Relaxed surfaces of Mg3Ni2Ga (Fd-3m)

Miller indices refer to the conventional cell with roughly a = 11.5 Å. A slab's termination, or an adsorbate's site, needn't be the most stable one. Unless it was free, the lattice is the bulk crystal's, which may come from another functional.

A (110) slab (8 Ga, 24 Mg and 16 Ni atoms), relaxed in RPBE with the first 24 atoms held:
48
Lattice="8.2325 0 0 0 11.6425 0 0 0 21.2101" pbc="T T F"
Mg 6.174 3.682 5.824
Mg 2.058 7.96 5.824
Mg 2.058 1.077 5.861
Ga 0 5.821 5.9
Ga 4.116 5.821 5.9
Mg 6.174 10.565 5.861
Ni 0.715 3.503 6.083
Ni 3.401 3.503 6.083
Ni 4.831 8.14 6.083
Ni 7.517 8.14 6.083
Ni 2.058 5.358 7.266
Ni 6.174 6.284 7.266
Mg 4.567 1.455 7.517
Mg 7.782 1.455 7.517
Mg 0.451 10.187 7.517
Mg 3.665 10.187 7.517
Ga 2.058 2.911 7.968
Ga 6.174 8.732 7.968
Mg 4.567 4.366 8.419
Mg 7.782 4.366 8.419
Mg 0.451 7.277 8.419
Mg 3.665 7.277 8.419
Ni 2.058 0.506 8.684
Ni 6.174 11.136 8.684
Ga 0 0 9.985
Ga 4.116 0 9.985
Mg 6.174 2.119 10.027
Ni 0.7 2.425 10.011
Ni 3.416 2.425 10.011
Mg 2.058 4.971 9.983
Mg 6.174 6.671 9.983
Ni 4.816 9.218 10.011
Ni 7.533 9.218 10.011
Mg 2.058 9.523 10.027
Ni 2.058 0.531 11.399
Ni 6.174 11.111 11.399
Mg 4.57 4.384 11.737
Mg 7.779 4.384 11.737
Mg 0.454 7.258 11.737
Mg 3.663 7.258 11.737
Ga 2.058 2.88 12.115
Ga 6.174 8.762 12.115
Mg 4.552 1.4 12.444
Mg 7.797 1.4 12.444
Mg 0.435 10.243 12.444
Mg 3.681 10.243 12.444
Ni 2.058 5.244 12.473
Ni 6.174 6.399 12.473

A (110) slab (8 Ga, 24 Mg and 16 Ni atoms), relaxed in RPBE with the first 24 atoms held:
48
Lattice="8.2325 0 0 0 11.6425 0 0 0 21.2101" pbc="T T F"
Mg 4.557 1.403 6.242
Mg 7.792 1.403 6.242
Ni 2.058 5.247 6.205
Ni 6.174 6.395 6.205
Mg 0.44 10.239 6.242
Mg 3.676 10.239 6.242
Ga 2.058 2.884 6.578
Ga 6.174 8.758 6.578
Mg 4.569 4.378 6.956
Mg 7.78 4.378 6.956
Mg 0.452 7.264 6.956
Mg 3.664 7.264 6.956
Ni 2.058 0.529 7.284
Ni 6.174 11.113 7.284
Ga 0 0 8.684
Ga 4.116 0 8.684
Mg 6.174 2.093 8.684
Ni 0.716 2.405 8.684
Ni 3.4 2.405 8.684
Mg 2.058 5.004 8.684
Mg 6.174 6.639 8.684
Ni 4.832 9.238 8.684
Ni 7.517 9.238 8.684
Mg 2.058 9.549 8.684
Ni 2.058 0.479 10.032
Ni 6.174 11.163 10.032
Mg 4.587 4.339 10.264
Mg 7.762 4.339 10.264
Mg 0.471 7.304 10.264
Mg 3.645 7.304 10.264
Ga 2.058 2.928 10.645
Ga 6.174 8.714 10.645
Mg 4.594 1.446 11.248
Mg 7.755 1.446 11.248
Mg 0.478 10.196 11.248
Mg 3.638 10.196 11.248
Ni 2.058 5.366 11.415
Ni 6.174 6.276 11.415
Ni 0.732 3.508 12.579
Ni 3.384 3.508 12.579
Ni 4.849 8.135 12.579
Ni 7.5 8.135 12.579
Mg 2.058 1.128 12.834
Ga 0 5.821 12.769
Ga 4.116 5.821 12.769
Mg 6.174 10.515 12.834
Mg 6.174 3.704 12.874
Mg 2.058 7.939 12.874

A (110) slab with H added as an adsorbate (8 Ga, 1 H, 24 Mg and 16 Ni atoms), relaxed in RPBE with the first 24 atoms held:
49
Lattice="8.2325 0 0 0 11.6425 0 0 0 21.2101" pbc="T T F"
Mg 4.557 1.403 6.242
Mg 7.792 1.403 6.242
Ni 2.058 5.247 6.205
Ni 6.174 6.395 6.205
Mg 0.44 10.239 6.242
Mg 3.676 10.239 6.242
Ga 2.058 2.884 6.578
Ga 6.174 8.758 6.578
Mg 4.569 4.378 6.956
Mg 7.78 4.378 6.956
Mg 0.452 7.264 6.956
Mg 3.664 7.264 6.956
Ni 2.058 0.529 7.284
Ni 6.174 11.113 7.284
Ga 0 0 8.684
Ga 4.116 0 8.684
Mg 6.174 2.093 8.684
Ni 0.716 2.405 8.684
Ni 3.4 2.405 8.684
Mg 2.058 5.004 8.684
Mg 6.174 6.639 8.684
Ni 4.832 9.238 8.684
Ni 7.517 9.238 8.684
Mg 2.058 9.549 8.684
Ni 2.054 0.473 10.046
Ni 6.183 11.16 10.052
Mg 0.469 7.283 10.236
Mg 4.594 4.347 10.271
Mg 7.761 4.336 10.265
Mg 3.639 7.306 10.256
Ga 2.059 2.934 10.644
Ga 6.168 8.712 10.645
Mg 4.597 1.449 11.242
Mg 0.445 10.209 11.188
Mg 3.62 10.194 11.234
Mg 7.76 1.45 11.253
Ni 2.063 5.382 11.425
Ni 6.208 6.316 11.426
Ni 0.741 3.511 12.583
Ni 3.388 3.518 12.575
Ni 4.822 8.136 12.564
Ni 7.566 8.182 12.589
Mg 2.079 1.134 12.824
Ga 4.146 5.813 12.787
Ga 8.224 5.809 12.774
Mg 6.099 10.521 12.809
Mg 6.181 3.687 12.885
Mg 2.08 7.89 12.866
H 0.377 9.214 13.15

A (110) slab with H added as an adsorbate (8 Ga, 1 H, 24 Mg and 16 Ni atoms), relaxed in RPBE with the first 24 atoms held:
49
Lattice="8.2325 0 0 0 11.6425 0 0 0 21.2101" pbc="T T F"
Mg 6.174 3.682 5.824
Mg 2.058 7.96 5.824
Mg 2.058 1.077 5.861
Ga 0 5.821 5.9
Ga 4.116 5.821 5.9
Mg 6.174 10.565 5.861
Ni 0.715 3.503 6.083
Ni 3.401 3.503 6.083
Ni 4.831 8.14 6.083
Ni 7.517 8.14 6.083
Ni 2.058 5.358 7.266
Ni 6.174 6.284 7.266
Mg 4.567 1.455 7.517
Mg 7.782 1.455 7.517
Mg 0.451 10.187 7.517
Mg 3.665 10.187 7.517
Ga 2.058 2.911 7.968
Ga 6.174 8.732 7.968
Mg 4.567 4.366 8.419
Mg 7.782 4.366 8.419
Mg 0.451 7.277 8.419
Mg 3.665 7.277 8.419
Ni 2.058 0.506 8.684
Ni 6.174 11.136 8.684
Ga 0.002 0.012 9.983
Ga 4.114 0.012 9.983
Mg 6.174 2.124 10.027
Ni 0.699 2.426 9.996
Ni 3.417 2.426 9.996
Mg 2.058 4.974 9.976
Mg 6.174 6.674 9.978
Ni 4.81 9.22 10.024
Ni 7.539 9.22 10.024
Mg 2.058 9.559 10.032
Ni 2.058 0.602 11.42
Ni 6.174 11.135 11.394
Mg 4.573 4.4 11.721
Mg 7.776 4.4 11.721
Mg 0.407 7.279 11.728
Mg 3.709 7.279 11.728
Ga 2.058 2.979 12.099
Ga 6.174 8.792 12.142
Mg 4.543 1.44 12.437
Mg 7.805 1.44 12.437
Mg 0.425 10.297 12.435
Mg 3.691 10.297 12.435
Ni 2.058 5.375 12.489
Ni 6.174 6.416 12.465
H 2.058 6.918 12.897

A (110) slab with H added as an adsorbate (8 Ga, 1 H, 24 Mg and 16 Ni atoms), relaxed in RPBE with the first 24 atoms held:
49
Lattice="8.2325 0 0 0 11.6425 0 0 0 21.2101" pbc="T T F"
Mg 4.557 1.403 6.242
Mg 7.792 1.403 6.242
Ni 2.058 5.247 6.205
Ni 6.174 6.395 6.205
Mg 0.44 10.239 6.242
Mg 3.676 10.239 6.242
Ga 2.058 2.884 6.578
Ga 6.174 8.758 6.578
Mg 4.569 4.378 6.956
Mg 7.78 4.378 6.956
Mg 0.452 7.264 6.956
Mg 3.664 7.264 6.956
Ni 2.058 0.529 7.284
Ni 6.174 11.113 7.284
Ga 0 0 8.684
Ga 4.116 0 8.684
Mg 6.174 2.093 8.684
Ni 0.716 2.405 8.684
Ni 3.4 2.405 8.684
Mg 2.058 5.004 8.684
Mg 6.174 6.639 8.684
Ni 4.832 9.238 8.684
Ni 7.517 9.238 8.684
Mg 2.058 9.549 8.684
Ni 2.058 0.492 10.044
Ni 6.174 11.165 10.021
Mg 4.592 4.332 10.273
Mg 7.757 4.332 10.273
Mg 0.47 7.301 10.261
Mg 3.647 7.301 10.261
Ga 2.058 2.94 10.63
Ga 6.174 8.727 10.646
Mg 4.601 1.44 11.245
Mg 7.748 1.44 11.245
Mg 0.474 10.195 11.248
Mg 3.642 10.195 11.248
Ni 2.058 5.372 11.414
Ni 6.174 6.29 11.399
Ni 0.768 3.469 12.642
Ni 3.348 3.469 12.642
Ni 4.844 8.119 12.573
Ni 7.505 8.119 12.573
Mg 2.058 1.059 12.797
Ga 4.134 5.792 12.757
Ga 8.215 5.792 12.757
Mg 6.174 10.519 12.829
Mg 6.174 3.669 12.874
Mg 2.058 7.932 12.872
H 2.058 2.994 13.599

A (110) slab with CO added as an adsorbate (1 C, 8 Ga, 24 Mg, 16 Ni and 1 O atoms), relaxed in RPBE with the first 24 atoms held:
50
Lattice="8.2325 0 0 0 11.6425 0 0 0 21.2101" pbc="T T F"
Mg 6.174 3.682 5.824
Mg 2.058 7.96 5.824
Mg 2.058 1.077 5.861
Ga 0 5.821 5.9
Ga 4.116 5.821 5.9
Mg 6.174 10.565 5.861
Ni 0.715 3.503 6.083
Ni 3.401 3.503 6.083
Ni 4.831 8.14 6.083
Ni 7.517 8.14 6.083
Ni 2.058 5.358 7.266
Ni 6.174 6.284 7.266
Mg 4.567 1.455 7.517
Mg 7.782 1.455 7.517
Mg 0.451 10.187 7.517
Mg 3.665 10.187 7.517
Ga 2.058 2.911 7.968
Ga 6.174 8.732 7.968
Mg 4.567 4.366 8.419
Mg 7.782 4.366 8.419
Mg 0.451 7.277 8.419
Mg 3.665 7.277 8.419
Ni 2.058 0.506 8.684
Ni 6.174 11.136 8.684
Ga 0.002 -0.001 9.986
Ga 4.114 -0.001 9.986
Mg 6.174 2.126 10.033
Ni 0.694 2.417 9.998
Ni 3.422 2.417 9.998
Mg 2.058 4.981 10.018
Mg 6.174 6.673 9.986
Ni 4.819 9.219 10.01
Ni 7.53 9.219 10.01
Mg 2.058 9.523 10.038
Ni 2.058 0.563 11.406
Ni 6.174 11.116 11.397
Mg 4.569 4.39 11.742
Mg 7.78 4.39 11.742
Mg 0.462 7.252 11.758
Mg 3.654 7.252 11.758
Ga 2.058 2.93 12.092
Ga 6.174 8.768 12.117
Mg 4.547 1.406 12.44
Mg 7.802 1.406 12.44
Mg 0.435 10.256 12.445
Mg 3.681 10.256 12.445
Ni 6.174 6.405 12.465
Ni 2.058 5.304 12.655
C 2.058 5.82 14.352
O 2.058 6.117 15.479

A (110) slab with CO added as an adsorbate (1 C, 8 Ga, 24 Mg, 16 Ni and 1 O atoms), relaxed in RPBE with the first 24 atoms held:
50
Lattice="8.2325 0 0 0 11.6425 0 0 0 21.2101" pbc="T T F"
Mg 4.557 1.403 6.242
Mg 7.792 1.403 6.242
Ni 2.058 5.247 6.205
Ni 6.174 6.395 6.205
Mg 0.44 10.239 6.242
Mg 3.676 10.239 6.242
Ga 2.058 2.884 6.578
Ga 6.174 8.758 6.578
Mg 4.569 4.378 6.956
Mg 7.78 4.378 6.956
Mg 0.452 7.264 6.956
Mg 3.664 7.264 6.956
Ni 2.058 0.529 7.284
Ni 6.174 11.113 7.284
Ga 0 0 8.684
Ga 4.116 0 8.684
Mg 6.174 2.093 8.684
Ni 0.716 2.405 8.684
Ni 3.4 2.405 8.684
Mg 2.058 5.004 8.684
Mg 6.174 6.639 8.684
Ni 4.832 9.238 8.684
Ni 7.517 9.238 8.684
Mg 2.058 9.549 8.684
Ni 2.059 0.476 10.022
Ni 6.179 11.148 10.04
Mg 4.591 4.331 10.261
Mg 7.757 4.341 10.273
Mg 0.465 7.301 10.258
Mg 3.65 7.297 10.272
Ga 2.058 2.918 10.646
Ga 6.137 8.706 10.688
Mg 7.759 1.439 11.247
Mg 0.502 10.188 11.242
Mg 3.654 10.201 11.201
Mg 4.595 1.436 11.256
Ni 2.057 5.363 11.426
Ni 6.16 6.307 11.41
Ni 0.735 3.504 12.578
Ni 3.378 3.498 12.58
Ni 7.564 8.131 12.564
Mg 2.057 1.105 12.826
Ga 4.149 5.785 12.753
Ga 8.213 5.805 12.783
Ni 4.825 8.159 12.797
Mg 6.234 10.535 12.796
Mg 6.179 3.672 12.888
Mg 2.047 7.896 12.853
C 4.51 8.609 14.471
O 4.322 8.902 15.591

A (110) slab with CO added as an adsorbate (1 C, 8 Ga, 24 Mg, 16 Ni and 1 O atoms), relaxed in RPBE with the first 24 atoms held:
50
Lattice="8.2325 0 0 0 11.6425 0 0 0 21.2101" pbc="T T F"
Mg 4.557 1.403 6.242
Mg 7.792 1.403 6.242
Ni 2.058 5.247 6.205
Ni 6.174 6.395 6.205
Mg 0.44 10.239 6.242
Mg 3.676 10.239 6.242
Ga 2.058 2.884 6.578
Ga 6.174 8.758 6.578
Mg 4.569 4.378 6.956
Mg 7.78 4.378 6.956
Mg 0.452 7.264 6.956
Mg 3.664 7.264 6.956
Ni 2.058 0.529 7.284
Ni 6.174 11.113 7.284
Ga 0 0 8.684
Ga 4.116 0 8.684
Mg 6.174 2.093 8.684
Ni 0.716 2.405 8.684
Ni 3.4 2.405 8.684
Mg 2.058 5.004 8.684
Mg 6.174 6.639 8.684
Ni 4.832 9.238 8.684
Ni 7.517 9.238 8.684
Mg 2.058 9.549 8.684
Ni 2.058 0.485 10.039
Ni 6.174 11.163 10.028
Mg 4.595 4.33 10.278
Mg 7.753 4.33 10.277
Mg 0.469 7.301 10.262
Mg 3.647 7.301 10.262
Ga 2.058 2.944 10.643
Ga 6.174 8.72 10.648
Mg 4.606 1.445 11.25
Mg 0.468 10.189 11.24
Mg 3.648 10.19 11.24
Mg 7.743 1.444 11.252
Ni 2.057 5.377 11.37
Ni 6.175 6.278 11.411
Ni 4.842 8.118 12.576
Ni 7.507 8.119 12.576
Ni 0.807 3.462 12.733
Ni 3.305 3.464 12.738
Mg 2.058 0.99 12.753
Ga 4.13 5.789 12.754
Ga 8.219 5.792 12.753
Mg 6.174 10.518 12.839
Mg 6.172 3.689 12.898
Mg 2.058 7.936 12.877
C 2.064 3.228 14.168
O 2.051 3.2 15.359
